Relaxed surfaces of RbCd4P3 (R-3m)

Miller indices refer to the conventional cell with roughly a = 4.4 Å, c = 36.6 Å. A slab's termination, or an adsorbate's site, needn't be the most stable one. Unless it was free, the lattice is the bulk crystal's, which may come from another functional.

A (10-14) slab (12 Cd, 9 P and 3 Rb atoms), relaxed in r2SCAN:
24
Lattice="4.3747 0 0 0 13.2471 0 0 0 25.3731" pbc="T T F"
Cd 0 6.404 8.405
P 2.187 7.619 8.719
Rb 0 10.454 8.664
Cd 2.187 2.306 8.991
P 0 3.833 9.216
P 2.187 13.096 9.387
Cd 2.187 5.333 10.125
Cd 0 0.466 10.582
Cd 2.187 8.345 11.236
Cd 0 3.601 11.959
P 0 9.087 12.295
P 2.187 5.179 12.687
Rb 2.187 11.802 12.687
P 0 1.27 13.078
Cd 0 6.756 13.414
Cd 2.187 2.013 14.137
Cd 0 9.892 14.791
Cd 2.187 5.024 15.248
P 2.187 10.508 15.986
P 0 6.525 16.157
Cd 2.187 8.051 16.382
P 2.187 2.738 16.654
Rb 0 13.151 16.709
Cd 0 3.954 16.968

A (0001) slab (8 Cd, 6 P and 2 Rb atoms), relaxed in r2SCAN:
16
Lattice="4.3747 0 0 0 7.5773 0 0 0 28.1461" pbc="T T F"
Rb 0 0.079 8.304
P 2.187 6.323 10.339
P 0 2.498 10.402
Cd 0 4.989 10.664
Cd 2.187 1.302 10.955
Cd 2.187 6.277 12.921
Cd 0 2.563 12.983
P 2.187 1.263 14.073
P 0 5.052 14.073
Cd 2.187 3.826 15.225
Cd 0 7.54 15.163
Cd 2.187 1.224 17.192
Cd 0 5.114 17.483
P 0 0.028 17.744
P 2.187 3.78 17.807
Rb 0 2.446 19.842

A (10-11) slab (24 Cd, 18 P and 6 Rb atoms), relaxed in r2SCAN:
48
Lattice="8.7495 0 0 -2.1874 12.3111 0 0 0 27.2059" pbc="T T F"
Rb 0.013 0.6 7.467
P 2.143 2.692 8.873
P 6.606 2.674 8.856
Cd 2.184 5.133 9.219
Cd 6.566 5.117 9.199
P 4.385 6.518 9.847
P -0.01 6.522 9.875
Cd 0.004 9.189 9.856
Cd 4.37 9.177 9.877
Cd 4.38 2.824 10.043
Cd -0.008 2.949 10.246
P 6.564 10.261 10.51
P 2.185 10.214 10.576
Cd 2.178 7.631 11.198
Cd 6.57 7.638 11.181
Rb 2.209 0.398 11.576
Rb 6.54 0.388 11.565
Cd -0.005 5.482 12.434
Cd 4.382 5.467 12.371
P 4.381 2.922 12.736
P -0.004 2.93 12.84
Cd 2.157 10.082 13.219
Cd 6.591 10.116 13.189
P 2.187 6.738 13.603
P 6.562 6.738 13.603
Cd 2.218 3.395 13.987
Cd 6.533 3.361 14.017
P 4.379 10.547 14.366
P -0.006 10.555 14.47
Cd -0.007 8.01 14.835
Cd 4.38 7.995 14.772
Rb 0.023 0.778 15.641
Rb 4.353 0.768 15.63
Cd 2.197 5.846 16.008
Cd 6.554 5.838 16.025
P 2.19 3.263 16.63
P 6.56 3.216 16.696
Cd 4.382 10.528 16.96
Cd -0.006 10.653 17.163
Cd 0.005 4.3 17.329
Cd 4.371 4.288 17.35
P 4.385 6.955 17.331
P -0.011 6.959 17.359
Cd 2.19 8.344 17.987
Cd 6.558 8.36 18.007
P 2.231 10.785 18.333
P 6.518 10.803 18.35
Rb 6.549 0.566 19.739

A (10-17) slab (16 Cd, 12 P and 4 Rb atoms), relaxed in r2SCAN with the first 11 atoms held:
32
Lattice="4.3747 0 0 -2.1874 15.1035 0 0 0 28.9043" pbc="T T F"
Cd 2.187 0.361 12.547
P 0 2.008 12.916
Cd 2.187 3.655 13.285
Cd 2.187 6.85 14.094
P 0 13.372 14.058
Rb 2.187 10.669 14.452
P 0 7.965 14.846
Cd 2.187 14.487 14.811
Cd 0 2.579 15.619
P 2.187 4.226 15.988
Cd 0 5.872 16.357
Rb 2.187 5.778 8.247
Cd 2.187 2.079 8.439
P 0 3.378 8.53
P 0 14.926 9.769
Cd 2.187 13.371 9.917
Cd 0 1.43 10.412
P 2.187 11.072 10.832
Cd 0 4.515 11.007
Rb 0 8.432 11.402
P 2.187 5.71 11.656
Cd 0 12.013 11.864
P 0 0.511 17.126
Cd 0 9.328 17.063
P 2.187 10.207 18.034
Cd 2.187 1.423 18.115
Rb 0 12.884 18.066
Cd 2.187 4.645 18.57
Cd 2.187 7.856 18.907
P 0 6.311 19.031
P 2.187 2.697 20.334
Cd 0 3.869 20.434
